Relaxed surfaces of Sc3MoO6 (R-3)

Miller indices refer to the conventional cell with roughly a = 9.0 Å, c = 10.6 Å. A slab's termination, or an adsorbate's site, needn't be the most stable one. Unless it was free, the lattice is the bulk crystal's, which may come from another functional.

A (22-43) slab (12 Mo, 72 O and 36 Sc atoms), relaxed in r2SCAN+rVV10+U with the first 46 atoms held:
120
Lattice="8.6741 0 0 4.115 14.7138 0 0 0 26.5922" pbc="T T F"
O 9.277 9.839 11.202
Sc 5.48 2.023 11.27
O 4.155 3.808 11.296
O 10.081 6.743 11.435
Mo 8.341 7.96 11.537
O 6.601 9.177 11.638
O 3.852 12.112 11.778
Sc 11.202 13.897 11.803
O 7.405 6.081 11.871
Sc 10.991 10.599 12.03
O 6.378 14.239 12.227
O 3.626 8.967 12.299
O 5.361 0.266 12.416
Sc 9.184 4.989 12.466
Sc 3.161 6.899 12.484
O 6.984 11.623 12.534
Mo 8.23 13.301 12.475
O 8.719 2.922 12.651
O 10.082 12.363 12.723
Sc 1.354 1.289 12.92
O 4.94 5.808 13.078
Sc 5.258 12.705 13.146
O 12.607 14.49 13.172
O 5.744 2.711 13.311
Mo 4.004 3.928 13.413
O 2.264 5.146 13.514
O 3.068 2.049 13.747
O 8.189 8.08 13.654
Sc 6.865 9.865 13.679
Sc 6.654 6.568 13.906
O 10.715 10.208 14.103
O 7.963 4.935 14.175
Sc 4.847 0.958 14.342
O 5.139 10.948 14.292
Sc 7.498 2.867 14.36
O 2.647 7.591 14.41
Mo 3.893 9.269 14.351
O 8.497 13.604 14.527
O 5.745 8.331 14.599
Sc 9.806 11.971 14.796
O 0.603 1.776 14.954
Sc 9.595 8.674 15.022
O 8.27 10.459 15.048
O 5.522 13.393 15.187
Mo 12.456 14.611 15.289
O 6.601 1.114 15.39
O 5.486 3.011 7.438
O 10.301 14.456 7.622
Mo 4.894 1.231 7.9
O 8.252 5.501 8.043
Sc 7.01 7.09 8.338
O 7.736 14.29 8.255
Sc 6.966 3.859 8.367
O 8.188 2.196 8.548
O 2.218 7.647 8.595
O 5.388 8.214 8.658
Sc 9.182 12.964 8.738
Sc 7.743 0.23 8.831
O 2.776 4.955 8.783
Mo 3.983 6.628 8.75
O 8.885 10.954 8.769
O 5.841 5.601 9.011
Sc 9.778 6.026 9.295
Sc 10.013 9.373 9.276
O 4.889 13.932 9.31
O 8.409 7.884 9.448
O 5.726 10.855 9.739
O 4.078 1.647 9.756
Mo 4.097 12.049 9.753
O 10.944 13.176 9.861
Sc 2.773 3.337 9.968
O 3.07 10.181 10.02
Sc 6.694 14.614 9.969
O 6.64 3.543 10.436
Sc 4.879 9.075 10.445
O 7.986 12.968 10.431
Sc 7.512 10.939 10.542
Mo 8.491 2.579 10.585
O 9.664 4.299 10.564
O 7.187 0.937 10.692
O 4.351 6.912 10.73
O 1.698 1.695 10.826
Sc 5.687 5.304 11.051
O 3.876 4.026 15.509
Sc 2.619 5.886 15.583
O 11.495 12.753 15.633
Sc 2.343 2.544 15.72
O 6.432 6.155 15.956
O 3.621 0.951 16.124
Mo 8.279 5.297 16.215
O 9.566 6.939 16.187
O 7.079 3.583 16.307
Sc 4.594 11.619 16.259
Sc 7.237 13.498 16.333
O 1.417 4.292 16.412
Sc 5.53 7.869 16.607
O 4.169 9.5 16.55
Sc 5.242 4.587 16.813
O 9.005 12.369 16.827
O 4.087 6.352 16.936
O 9.771 9.463 16.913
Mo 7.938 10.512 17.052
O 6.338 11.733 17.114
O 12.345 14.684 17.388
Sc 6.834 1.815 17.466
Sc 10.73 13.205 17.535
O 7.19 8.59 17.566
O 2.156 2.295 17.913
O 5.181 2.935 18.006
Sc 2.713 9.683 18.014
Mo 3.999 1.237 18.092
Sc 9.06 7.66 18.068
O 11.833 11.644 18.071
O 5.749 0.222 18.24
O 6.708 14.361 18.166
Sc 9.521 3.854 18.32
O 8.651 5.635 18.337
Sc 0.98 0.717 18.463
O 8.356 2.34 18.757
O 10.536 8.332 19.123

A (11-20) slab (12 Mo, 72 O and 36 Sc atoms), relaxed in r2SCAN+rVV10+U with the first 52 atoms held:
120
Lattice="8.6741 0 0 -0.4442 12.4152 0 0 0 28.8315" pbc="T T F"
O 5.583 0.655 11.897
O 5.361 6.862 11.897
Sc 5.069 2.693 12.082
Sc 4.847 8.9 12.082
O 6.823 3.709 12.382
O 6.601 9.917 12.382
O 2.485 0.171 12.488
O 2.263 6.378 12.488
Sc 7.087 5.85 12.62
Sc 6.865 12.058 12.62
O 0.04 1.134 12.659
O -0.182 7.341 12.659
O 3.848 4.22 12.852
O 3.626 10.427 12.852
Mo 4.337 0 13.443
Mo -0.111 3.104 13.443
Mo 4.115 6.208 13.443
Mo -0.333 9.311 13.443
O 4.604 1.988 14.035
O 4.382 8.196 14.035
O 8.412 5.074 14.227
O 8.189 11.282 14.227
Sc 1.365 0.358 14.267
Sc 1.143 6.565 14.267
O 5.967 6.037 14.398
O 5.745 12.244 14.398
O 1.629 2.498 14.504
O 1.407 8.706 14.504
Sc 3.383 3.515 14.805
Sc 3.161 9.722 14.805
O 2.869 5.553 14.99
O 2.647 11.761 14.99
O 7.627 2.614 15.288
O 7.405 8.822 15.288
Sc 5.913 1.543 15.628
Sc 5.691 7.751 15.628
Sc 6.876 4.664 15.705
Sc 6.654 10.872 15.705
O 5.162 3.593 16.045
O 4.94 9.801 16.045
O 1.246 0.655 16.343
O 1.024 6.862 16.343
Sc 0.732 2.693 16.528
Sc 0.51 8.9 16.528
O 2.486 3.709 16.829
O 2.264 9.917 16.829
O 6.822 0.171 16.935
O 6.6 6.378 16.935
O 4.378 1.134 17.106
Sc 2.75 5.85 17.066
O 4.155 7.341 17.106
Sc 2.528 12.058 17.066
O 1.396 0.802 7.463
O 1.174 7.01 7.463
Sc 0.948 2.751 7.887
O 2.586 3.854 7.904
Sc 0.726 8.959 7.887
O 2.364 10.061 7.904
Sc 2.693 5.93 8.304
Sc 2.471 12.137 8.304
O 4.376 1.078 8.382
O 8.262 4.127 8.382
O 4.153 7.286 8.382
O 8.04 10.334 8.382
Mo 8.338 6.205 8.789
Mo 8.116 12.412 8.789
Mo 4.188 3.039 9.013
Mo 3.966 9.246 9.013
O 0.246 1.932 9.625
O 0.024 8.14 9.625
O 4.105 5.018 9.844
O 3.883 11.225 9.844
Sc 5.665 0.364 9.873
Sc 5.443 6.571 9.873
O 1.608 6.002 9.99
O 1.386 12.209 9.99
O 5.936 2.503 10.085
O 5.714 8.71 10.085
Sc 7.708 3.527 10.286
Sc 7.486 9.735 10.286
O 7.179 5.572 10.451
O 6.957 11.78 10.451
O 3.284 2.606 10.797
O 3.062 8.814 10.797
Sc 1.538 1.501 11.184
Sc 1.316 7.708 11.184
Sc 2.528 4.657 11.267
Sc 2.306 10.864 11.267
O 0.817 3.572 11.591
O 0.595 9.779 11.591
O 8.228 4.268 17.302
O 8.006 10.476 17.302
Mo 8.602 0.002 17.885
Mo 8.38 6.21 17.885
Mo 4.233 3.13 17.995
Mo 4.011 9.338 17.994
O 0.117 1.888 18.388
O -0.105 8.096 18.388
Sc 5.668 0.363 18.692
O 3.985 5.147 18.718
O 1.445 5.913 18.713
Sc 5.446 6.571 18.692
O 3.762 11.354 18.719
O 1.223 12.123 18.713
O 6.003 2.374 18.991
O 5.781 8.582 18.99
Sc 7.661 3.521 19.263
O 7.083 5.526 19.348
Sc 7.439 9.728 19.263
O 6.861 11.733 19.348
O 3.098 2.742 19.657
O 2.877 8.949 19.657
Sc 1.623 1.577 20.091
Sc 1.402 7.784 20.09
Sc 2.231 4.703 20.165
Sc 2.009 10.911 20.165
O 0.608 3.428 20.446
O 0.386 9.635 20.446
O 2.304 0.116 21.18
O 2.083 6.324 21.179

A (3-1-21) slab (16 Mo, 96 O and 48 Sc atoms), relaxed in r2SCAN+rVV10+U:
160
Lattice="12.4231 0 0 -5.7463 13.7422 0 0 0 26.3167" pbc="T T F"
O 0.818 6.954 7.622
O 6.954 7.003 7.599
Mo -2.11 9.251 7.77
O 0.905 3.765 7.927
O 7.116 3.787 7.916
Sc 2.878 4.227 8.226
Sc 9.084 4.23 8.225
O -0.287 10.35 8.209
O 6.099 10.447 8.311
O -1.785 5.528 8.392
O 4.423 5.521 8.389
Mo 0.171 5.638 8.742
Mo 6.371 5.671 8.726
O 3.964 2.698 8.771
O 10.179 2.714 8.785
Sc 0.816 8.647 8.799
Sc 6.893 8.702 8.807
Sc -4.143 12.782 8.968
Sc 2.147 12.846 8.99
O -2.259 13.497 8.983
O 4.015 13.521 9.003
O -3.226 11.069 9.128
O 2.946 11.109 9.137
Sc -0.209 2.613 9.196
Sc 5.999 2.632 9.188
O 8.933 8.334 9.15
O 2.754 8.345 9.26
Sc 4.951 11.699 9.265
Sc -1.239 11.785 9.311
O 1.139 1.085 9.577
O 7.365 1.128 9.593
O 2.069 5.429 9.646
O 8.275 5.455 9.631
O -0.414 7.273 9.926
O 5.767 7.288 9.932
Sc -2.48 6.766 9.954
Sc 3.723 6.794 9.953
O 0.54 12.534 10.219
Mo 3.159 1.406 10.255
Mo 9.388 1.421 10.273
O 6.762 12.519 10.254
O -0.103 4.223 10.405
O 6.107 4.23 10.399
Sc 2.97 9.775 10.749
O 7.167 9.347 10.811
O 0.916 9.386 10.779
Sc -3.244 9.797 10.798
O 5.114 1.805 11.066
O 11.34 1.807 11.081
O -1.643 11.139 11.192
O 4.579 11.099 11.186
Sc 7.824 4.735 11.546
Sc 0.306 0.413 11.575
Sc 6.52 0.434 11.577
Sc 1.619 4.732 11.554
O -2.233 8.228 11.593
O 3.982 8.226 11.647
O 2.638 2.929 11.687
O 8.855 2.94 11.702
O 3.681 5.481 11.724
O 9.902 5.487 11.698
Mo 0.345 11.097 11.798
Mo 6.555 11.075 11.8
O 2.458 0.145 11.868
O 8.668 0.145 11.864
Sc -1.506 3.739 11.938
Sc 4.704 3.742 11.924
Sc -0.137 8.01 11.914
Sc 6.061 8.006 11.929
O 7.493 6.648 12.437
O 1.283 6.649 12.455
O -3.899 10.955 12.49
O 2.303 10.958 12.482
Sc -2.361 12.302 12.843
Sc 3.848 12.288 12.819
O -0.317 12.819 12.802
O 5.893 12.794 12.808
O 0.224 4.297 13.038
O 6.428 4.306 13.022
Mo 9.471 6.979 13.148
Mo 3.263 6.975 13.169
O 0.087 9.659 13.278
O 6.305 9.652 13.294
O 0.628 1.137 13.515
O 6.841 1.163 13.508
Sc 2.671 1.654 13.473
Sc 8.886 1.67 13.499
O 4.21 3.001 13.827
O 10.431 3 13.835
O -0.973 7.308 13.859
O 5.241 7.31 13.88
O 3.599 0.069 14.448
Sc 0.446 5.947 14.401
Sc 6.672 5.952 14.388
Sc 1.816 10.219 14.379
Sc 8.029 10.215 14.392
O 9.811 0.07 14.453
Mo -0.034 2.86 14.518
Mo 6.179 2.882 14.515
O -3.371 8.475 14.59
O 2.831 8.47 14.616
O -2.328 11.027 14.629
O 3.878 11.017 14.614
O 2.543 5.727 14.723
O 8.751 5.73 14.671
Sc 0.004 13.545 14.742
Sc 6.214 13.523 14.739
Sc -1.309 9.225 14.762
Sc 4.909 9.222 14.77
O 1.954 2.817 15.125
O 8.155 2.857 15.131
O 1.394 12.151 15.236
O -4.804 12.152 15.251
Sc 3.553 4.159 15.52
O -0.604 4.57 15.537
O 5.566 4.609 15.506
Sc 9.765 4.183 15.57
O 0.412 9.738 15.91
O 6.626 9.726 15.917
Mo 3.346 12.535 16.045
O -0.231 1.423 16.098
O 5.968 1.441 16.062
Mo -2.847 12.55 16.062
O 0.722 6.689 16.382
O 6.966 6.667 16.385
Sc 2.789 7.191 16.361
Sc 9.01 7.163 16.365
O -1.761 8.529 16.671
O 4.458 8.502 16.683
O 5.368 12.829 16.724
O -0.829 12.873 16.741
Sc 1.548 2.17 17.004
Sc 7.781 2.259 17.051
O 9.982 5.614 17.057
Sc 0.52 11.346 17.121
Sc 6.733 11.325 17.129
O 9.786 2.849 17.181
O 3.534 2.889 17.195
O 3.799 5.623 17.166
O 8.716 0.436 17.312
O 2.57 0.458 17.331
Sc 10.584 1.11 17.325
Sc 4.452 1.175 17.35
Sc -0.501 5.312 17.518
Sc 5.84 5.256 17.51
O 2.556 11.241 17.532
O -3.655 11.259 17.546
Mo 0.139 8.322 17.572
Mo 6.362 8.286 17.59
O 2.096 8.425 17.924
O 8.309 8.436 17.928
O 6.632 3.51 18.006
O 0.602 3.607 18.107
Sc -2.569 9.731 18.091
Sc 3.649 9.725 18.093
O -0.597 10.193 18.39
O 5.618 10.169 18.4
Mo 2.425 4.7 18.548
O -0.495 6.999 18.694
O 5.777 6.954 18.718

A (02-21) slab (8 Mo, 48 O and 24 Sc atoms, net moment 0.4 μB), relaxed in r2SCAN+rVV10+U with the first 34 atoms held:
80
Lattice="8.6741 0 0 4.115 7.6359 0 0 0 29.8385" pbc="T T F"
O 6.823 1.044 11.901
O 8.719 6.318 12.242
Mo 12.678 7.57 12.411
O 3.848 1.185 12.58
O 5.744 6.46 12.921
Sc 7.087 2.646 13.341
O 5.361 3.89 13.343
Sc 10.028 5.029 13.279
O 2.263 3.152 13.542
O 11.742 6.097 13.626
Sc 7.498 7.111 13.757
O 8.412 1.079 14.196
Mo 4.115 2.457 14.219
O 8.493 3.835 14.241
Sc 4.847 5.439 14.68
O 9.277 6.452 14.811
O 5.967 1.762 14.896
O 2.869 1.024 15.095
Sc 9.817 2.268 15.096
Sc 10.991 7.521 15.159
O 6.601 6.09 15.516
O 4.382 3.729 15.857
Mo 8.341 4.98 16.026
O 3.626 6.232 16.195
O 10.081 3.87 16.536
Sc 5.691 2.439 16.894
Sc 2.75 0.056 16.956
O 1.024 1.3 16.958
O 6.6 0.563 17.157
O 7.405 3.508 17.241
Sc 3.161 4.521 17.372
O 8.189 6.125 17.811
Mo 12.567 7.503 17.834
O 4.155 1.246 17.856
Sc 9.653 2.915 7.866
O 2.647 3.834 8.334
O 0.617 1.131 8.448
Mo 4.327 2.618 8.962
O 8.328 3.658 8.964
O 5.957 1.61 9.417
Sc 1.594 0.022 9.791
O 9.806 6.483 9.754
O 3.332 1.175 9.948
Sc 11.359 5.271 9.861
O 6.618 5.902 10.021
Sc 7.716 2.07 10.176
Mo 8.444 5.093 10.528
O 4.089 3.718 10.612
O 4.132 6.466 10.6
Sc 5.111 0.364 11.011
O 0.863 1.397 11.199
O 10.281 4.316 11.278
O 7.226 3.623 11.442
Sc 5.554 4.917 11.499
Sc 2.557 2.488 11.614
Sc 9.202 2.851 18.305
O 4.949 3.848 18.436
O 5.729 6.797 18.473
Sc 6.665 4.969 18.742
O 11.33 6.067 18.691
Sc 9.603 7.325 18.812
O 2.29 3.471 19.125
O 8.685 1.179 19.427
Mo 4.031 2.326 19.654
O 7.995 3.709 19.856
O 5.834 1.376 20.009
Sc 5.327 7.495 20.529
Sc 11.185 5.137 20.576
O 9.493 6.257 20.555
O 6.451 5.671 20.713
O 2.846 1.036 20.762
Sc 7.477 2.002 20.98
O 3.843 3.423 21.449
O 4.011 6.153 21.439
Mo 8.282 4.925 21.45
O 9.147 1.275 21.994
Sc 5.263 4.637 21.956
Sc 2.091 2.33 22.085
O 10.054 4.143 22.051
O 6.863 3.48 22.273

A (10-11) slab (8 Mo, 48 O and 24 Sc atoms), relaxed in r2SCAN+rVV10+U with the first 30 atoms held:
80
Lattice="8.6741 0 0 0 8.8935 0 0 0 26.8363" pbc="T T F"
Mo 4.004 0 11.208
Mo 8.341 4.447 11.208
Sc 3.161 3.085 11.619
Sc 7.498 7.532 11.619
O 4.94 1.845 11.698
O 0.603 6.292 11.698
O 2.264 1.061 11.814
O 6.601 5.508 11.814
O 7.963 0.591 12.324
O 3.626 5.038 12.324
Sc 6.654 2.185 12.769
Sc 2.316 6.632 12.769
O 8.189 3.662 13.179
O 3.852 8.109 13.179
O 2.647 2.9 13.658
O 6.984 7.347 13.658
Sc 2.528 0.823 13.955
Sc 6.865 5.27 13.955
O 5.745 3.492 14.141
O 1.408 7.938 14.141
Mo 8.23 0 14.312
Mo 3.893 4.447 14.312
O 6.378 0.955 14.483
O 2.04 5.402 14.483
Sc 0.921 3.623 14.67
Sc 5.258 8.07 14.67
O 0.802 1.546 14.967
O 5.139 5.993 14.967
O 3.933 0.784 15.446
O 8.27 5.231 15.446
O 7.055 7.321 7.404
O 2.758 2.927 7.452
Mo 8.44 0.028 7.787
O 6.037 3.636 7.917
O 1.784 8.078 7.92
Sc 2.605 0.979 7.957
Sc 6.91 5.434 7.962
Mo 4.039 4.404 8.086
O 6.678 0.88 8.468
O 2.289 5.305 8.504
Sc 5.622 8.139 8.64
O 0.88 1.61 8.745
Sc 1.198 3.665 8.652
O 5.182 6.067 8.776
O 4.154 0.727 9.168
O 8.446 5.157 9.167
Sc 5.813 2.321 9.504
Sc 1.42 6.829 9.527
O 4.36 3.871 10.015
O 0.011 8.278 10.097
O 1.407 3.358 10.645
O 7.412 2.621 10.734
O 3.062 7.077 10.743
O 5.734 7.805 10.654
Sc 0.447 1.278 10.78
Sc 4.798 5.811 10.82
Sc 5.443 2.224 15.816
Sc 1.132 6.673 15.828
O 4.163 3.839 16.272
O 8.524 8.292 16.287
O 1.129 3.497 16.815
O 5.516 7.855 16.815
O 7.207 2.573 16.859
O 2.869 6.985 16.856
Sc 0.366 1.344 17.028
Sc 4.667 5.803 17.017
Mo 3.743 0 17.495
Mo 8.094 4.441 17.518
Sc 3.004 3.106 17.75
Sc 7.334 7.559 17.723
O 6.517 5.587 17.754
O 2.095 1.248 17.892
O 4.767 1.868 17.944
O 0.396 6.28 17.945
O 7.683 0.454 18.579
O 3.409 4.875 18.585
Sc 6.625 2.054 18.743
Sc 2.309 6.493 18.803
O 7.95 3.504 19.152
O 3.503 7.871 19.247

A (0001) slab (16 Mo, 96 O and 48 Sc atoms, net moment 2 μB), relaxed in r2SCAN+rVV10+U:
160
Lattice="8.8935 0 0 0 15.4039 0 0 0 28.8823" pbc="T T F"
Mo 0.102 0.149 7.182
O 5.185 0.822 8.284
O 2.613 2.8 8.327
O 5.582 4.035 8.312
O 0.669 8.629 8.336
O 1.132 11.727 8.283
O 7.155 10.547 8.355
O 8.259 1.48 8.501
O 1.61 15.216 8.482
O 3.442 6.35 8.734
O 7.936 14.095 8.691
O 6.102 7.531 8.773
Sc 7.373 3.415 8.933
O 3.736 9.253 8.859
Sc 3.704 15.017 8.909
Sc 2.286 4.722 8.971
Sc 8.071 7.3 9.035
Sc 2.942 11.078 9.008
Sc 6.734 12.431 9.024
Mo 4.462 2.555 9.246
Mo 0.008 10.232 9.197
Sc 6.74 0.26 9.536
Sc 1.349 1.766 9.533
Sc 5.264 5.774 9.457
O 0.965 6.297 9.54
Sc 2.372 7.884 9.469
Sc 5.678 9.377 9.507
O 4.995 11.427 9.531
Sc 0.84 13.359 9.537
O 0.51 3.641 9.582
O 7.368 5.376 9.588
O 2.914 13.156 9.556
O 5.445 14.042 9.587
O 3.302 0.998 10.275
O 6.383 2.323 10.278
O 3.674 4.22 10.334
O 7.844 8.8 10.349
O 8.205 11.944 10.311
O 1.679 10.247 10.378
Mo 0.006 5.12 10.959
Mo 4.437 12.846 10.951
O 7.064 0.114 11.61
O 1.032 1.516 11.605
O 5.233 6.051 11.606
O 2.6 7.88 11.588
O 5.487 9.234 11.613
O 0.811 13.74 11.61
Sc 3.049 0.828 12.294
Sc 6.662 2.228 12.294
Sc 3.659 4.645 12.288
O 1.558 4.921 12.346
O 8.305 6.592 12.321
Sc 7.5 8.55 12.315
Sc 2.172 9.924 12.315
O 3.48 11.6 12.324
Sc 8.103 12.333 12.321
O 6.009 12.619 12.301
O 7.94 3.897 12.351
O 3.863 14.28 12.351
Mo 4.442 7.711 12.656
Mo 0.002 15.397 12.666
O 5.047 1.112 13.031
O 5.419 3.804 13.045
O 2.894 2.764 13.05
Sc 0.824 3.082 13.119
Sc 6.703 5.467 13.102
Sc 1.374 6.869 13.115
O 0.593 8.817 13.105
O 7.337 10.491 13.084
Sc 5.258 10.78 13.106
O 0.959 11.522 13.108
Sc 2.263 13.152 13.121
Sc 5.822 14.569 13.106
O 8.117 1.654 13.746
O 3.387 6.213 13.744
O 6.274 7.539 13.749
O 3.67 9.382 13.746
O 7.838 13.888 13.749
O 1.834 15.24 13.739
Mo 4.455 2.562 14.412
Mo 8.886 10.274 14.47
O 0.777 3.454 15.135
O 7.067 5.297 15.133
O 1.06 6.623 15.138
O 5.224 11.183 15.135
O 2.613 13.001 15.143
O 5.502 14.353 15.133
O 3.487 1.315 15.774
Sc 8.083 2.056 15.775
O 6.004 2.345 15.798
O 3.854 4.02 15.777
Sc 3.073 5.968 15.767
Sc 6.638 7.369 15.78
O 7.921 9.032 15.837
Sc 3.622 9.755 15.763
O 1.553 10.072 15.831
Sc 7.518 13.672 15.775
Sc 2.184 15.089 15.761
O 8.293 11.725 15.851
Mo 0.005 5.126 16.227
Mo 4.444 12.844 16.216
O 2.889 7.916 16.536
O 5.4 8.94 16.53
O 0.584 13.96 16.531
O 7.331 0.217 16.58
Sc 5.237 0.503 16.561
O 0.967 1.237 16.559
Sc 2.275 2.913 16.567
Sc 5.84 4.286 16.567
O 5.036 6.245 16.562
Sc 0.788 8.192 16.594
Sc 6.679 10.609 16.587
Sc 1.398 12.009 16.588
O 7.853 3.602 17.269
O 1.847 4.957 17.294
O 8.108 6.785 17.276
O 3.415 11.321 17.277
O 6.276 12.723 17.271
O 3.636 14.501 17.272
Mo 4.441 7.717 17.923
Mo 0.01 15.394 17.931
O 2.769 2.589 18.503
O 5.497 4.035 18.533
O 0.772 8.618 18.548
O 5.135 0.892 18.571
O 6.959 10.514 18.604
O 1.143 11.838 18.607
O 8.345 1.41 19.35
O 3.482 6.539 19.342
O 5.972 7.46 19.294
O 3.936 9.196 19.3
Sc 3.098 11.071 19.348
Sc 6.601 12.577 19.345
O 7.896 14.199 19.296
Sc 3.607 14.88 19.345
O 1.533 15.084 19.325
Sc 7.663 3.46 19.374
Sc 2.075 4.953 19.413
Sc 8.077 7.063 19.425
Mo 8.878 10.282 19.638
Mo 4.439 2.604 19.684
Sc 5.269 5.537 19.845
Sc 6.606 0.406 19.859
Sc 1.505 1.758 19.872
Sc 2.161 8.115 19.91
Sc 5.966 9.422 19.948
O 0.711 3.584 20.023
Sc 0.743 13.223 19.974
O 7.238 5.306 20.109
O 1.004 6.487 20.147
O 5.405 14.146 20.19
O 5.081 11.358 20.378
O 2.838 13.023 20.398
O 6.184 2.289 20.527
O 3.779 4.208 20.545
O 3.315 1.11 20.598
O 7.757 8.802 20.57
O 1.834 10.036 20.555
O 8.156 12.015 20.598
Mo 4.349 12.69 21.7

A (10-14) slab (20 Mo, 120 O and 60 Sc atoms), relaxed in r2SCAN+rVV10+U:
200
Lattice="8.8935 0 0 0 21.6958 0 0 0 27.8855" pbc="T T F"
O 8.28 6.292 7.6
O 1.453 9.811 7.621
O 2.928 7.599 7.711
Sc 0.812 7.749 7.734
Sc 3.364 9.543 8.008
O 4.811 10.897 8.019
O 7.669 19.559 8.038
O 1.941 4.516 8.222
O 7.945 8.775 8.165
O 1.899 15.36 8.204
O 5.232 5.965 8.27
O 5.03 17.003 8.255
O 7.76 14.411 8.623
O 7.783 3.347 8.672
Sc 6.785 7.189 8.678
Mo 8.834 10.444 8.825
Sc 3.258 6.011 8.946
Sc 6.424 18.305 8.876
Mo 8.697 20.996 8.85
Sc 5.963 15.169 9.017
Sc 5.987 4.246 9.062
Mo 0.101 5.027 9.051
Mo 0.162 16.004 9.064
Sc 3.172 16.763 9.083
Sc 2.229 2.93 9.388
Sc 2.192 13.742 9.399
O 1.313 17.69 9.416
O 1.133 6.842 9.531
O 0.945 1.12 9.594
O 3.978 4.076 9.689
O 0.928 12.162 9.693
O 3.923 15 9.71
Sc 5.174 11.341 9.842
O 7.128 16.654 9.91
O 7.3 0.147 10.033
O 3.51 9.801 10.009
O 7.16 5.587 10.053
O 7.284 11.144 10.093
O 5.958 13.423 10.146
O 3.756 20.796 10.051
Sc 5.211 0.513 10.308
Sc 8.113 2.205 10.302
O 6.008 2.443 10.31
Sc 8.001 13.107 10.287
O 6.252 8.117 10.538
O 3.438 12.446 10.494
O 0.748 14.693 10.53
O 3.455 1.61 10.561
O 0.842 3.67 10.61
O 0.527 9.641 10.622
O 0.552 20.387 10.611
O 6.232 19.064 10.669
O 3.425 6.829 10.948
Sc 2.15 0.063 11.023
O 3.467 17.708 10.978
Sc 2.111 10.906 11.088
Sc 1.407 18.501 11.249
Sc 1.384 7.691 11.314
Mo 4.462 14 11.448
Mo 4.463 3.192 11.498
Mo 4.416 8.616 11.488
Sc 7.471 9.572 11.506
Mo 4.404 19.519 11.566
Sc 7.569 20.406 11.645
Sc 6.714 6.412 11.85
O 5.49 10.408 11.919
Sc 6.699 17.234 11.88
O 5.565 21.285 12.057
O 8.319 7.734 12.174
O 8.331 18.549 12.158
O 5.426 15.645 12.332
O 8.113 2.536 12.421
O 5.429 4.811 12.385
O 2.527 9.132 12.39
O 8.076 13.432 12.368
O 2.496 19.958 12.368
Sc 0.831 4.096 12.601
Sc 0.79 14.953 12.564
O 2.916 3.848 12.74
O 1.547 6.111 12.69
O 2.88 14.674 12.664
O 1.539 16.946 12.669
Sc 3.635 5.847 12.832
Sc 3.631 16.66 12.823
O 1.844 0.841 12.957
O 7.957 5.133 13.042
O 5.228 7.38 13.02
O 1.793 11.717 12.952
O 7.928 15.995 13.038
O 5.247 18.208 13.043
O 5.054 2.294 13.303
O 5.039 13.131 13.252
O 7.813 10.42 13.392
O 7.881 21.248 13.452
Sc 6.666 3.613 13.631
Sc 5.801 11.226 13.748
Sc 6.644 14.413 13.652
Sc 5.837 0.466 13.89
Mo 0 6.758 13.944
Mo 8.855 12.177 13.925
Mo 0 17.605 13.94
Mo 0.038 1.339 13.959
Sc 3.056 13.05 13.992
Sc 3.092 2.289 14.137
Sc 2.249 20.797 14.228
Sc 2.227 9.903 14.255
O 1.013 13.963 14.429
O 1.08 3.095 14.494
O 3.854 0.384 14.63
O 3.839 11.221 14.582
O 0.936 8.383 14.846
O 3.646 17.002 14.835
O 0.965 19.216 14.841
O 7.099 1.799 14.932
O 3.665 6.137 14.868
O 7.047 12.674 14.926
Sc 5.258 7.67 15.056
O 5.977 9.669 15.148
Sc 5.262 18.551 15.056
O 7.345 7.406 15.198
O 7.354 18.266 15.21
O 6.012 20.538 15.217
Sc 8.062 9.42 15.286
Sc 8.103 20.258 15.316
O 0.818 0.082 15.514
O 6.365 4.384 15.496
O 3.464 8.706 15.502
O 0.78 10.98 15.464
O 6.396 15.253 15.511
O 3.468 19.566 15.549
O 0.573 5.782 15.714
O 0.562 16.661 15.721
O 3.329 13.926 15.824
O 3.403 3.108 15.966
Sc 2.178 7.105 16.038
Sc 2.194 17.976 15.998
Sc 1.324 14.804 16.236
Mo 4.489 15.692 16.315
Sc 1.422 3.945 16.381
Mo 4.477 4.901 16.4
Mo 4.429 10.326 16.388
Mo 4.431 21.212 16.434
Sc 7.508 5.825 16.574
Sc 7.486 16.709 16.63
Sc 6.782 2.61 16.796
O 5.469 6.687 16.94
Sc 6.742 13.452 16.859
O 5.426 17.504 16.901
O 2.661 16.147 17.211
O 8.365 3.875 17.264
O 2.641 5.4 17.349
O 8.052 9.845 17.277
O 5.439 11.906 17.326
O 8.34 14.824 17.27
O 8.145 20.519 17.35
O 5.454 1.07 17.388
Sc 0.892 0.408 17.594
O 2.884 11.073 17.576
Sc 0.78 11.31 17.584
Sc 3.682 13.004 17.575
O 2.935 0.094 17.736
O 1.609 2.373 17.792
O 1.733 7.93 17.835
O 1.593 13.37 17.85
O 5.137 14.417 17.831
O 5.383 3.714 17.877
Sc 3.719 2.174 18.044
O 1.764 18.557 17.967
O 7.966 1.353 18.19
O 4.915 9.44 18.196
O 4.969 20.211 18.171
O 7.949 12.397 18.289
O 7.762 6.675 18.356
Sc 6.664 10.585 18.498
O 7.581 17.521 18.463
Sc 6.701 21.468 18.482
Mo 8.793 8.489 18.839
Sc 2.906 9.271 18.825
Sc 5.72 18.447 18.796
Mo 8.73 19.206 18.815
Sc 5.635 7.505 18.941
Sc 2.93 20.04 18.861
Mo 0.195 14.216 19.031
Sc 2.467 16.906 19.003
Mo 0.058 3.072 19.06
Sc 2.109 6.327 19.21
O 1.111 10.17 19.215
O 1.133 20.798 19.257
O 3.662 7.552 19.617
O 3.863 18.208 19.624
O 0.949 4.74 19.719
O 6.952 9 19.665
O 6.994 19.85 19.674
O 1.221 15.656 19.842
O 4.084 2.615 19.867
Sc 5.531 3.971 19.878
Sc 8.082 5.766 20.152
O 5.966 5.916 20.174
O 7.441 3.704 20.267
O 0.613 7.222 20.289
